Relaxed point defects in In4Sb3P (Pmm2)

Each is one defect in a periodic cell, named by the atoms that it adds and removes. Nearby atoms may have rearranged, and its site needn't be the most stable one. Unless it was free, the lattice is the bulk crystal's, which may come from another functional.

One interstitial H atom (HIn8P2Sb6), relaxed in r2SCAN+rVV10 with the lattice free:
17
Lattice="0.1228 0 12.7164 4.4835 -0.0001 -19.0315 -0.1841 9.0326 -19.0746" pbc="T T T"
In 4.111 4.546 -25.208
Sb 2.112 9.026 -23.833
In 2.139 6.648 -22.262
P 2.655 4.546 -17.163
In 2.266 6.761 -15.856
In -0.091 9.022 -12.743
P 2.139 4.546 -11.038
In 2.262 2.443 -9.546
Sb -0.046 6.755 -7.912
H 1.621 4.546 -5.346
In 2.388 2.33 -3.139
Sb 0.005 2.399 -1.609
Sb 0.006 6.692 -1.609
In 0.032 0.069 -0.027
In 0.151 4.546 0.221
Sb 2.358 0.065 1.6
Sb 0.076 2.336 4.805
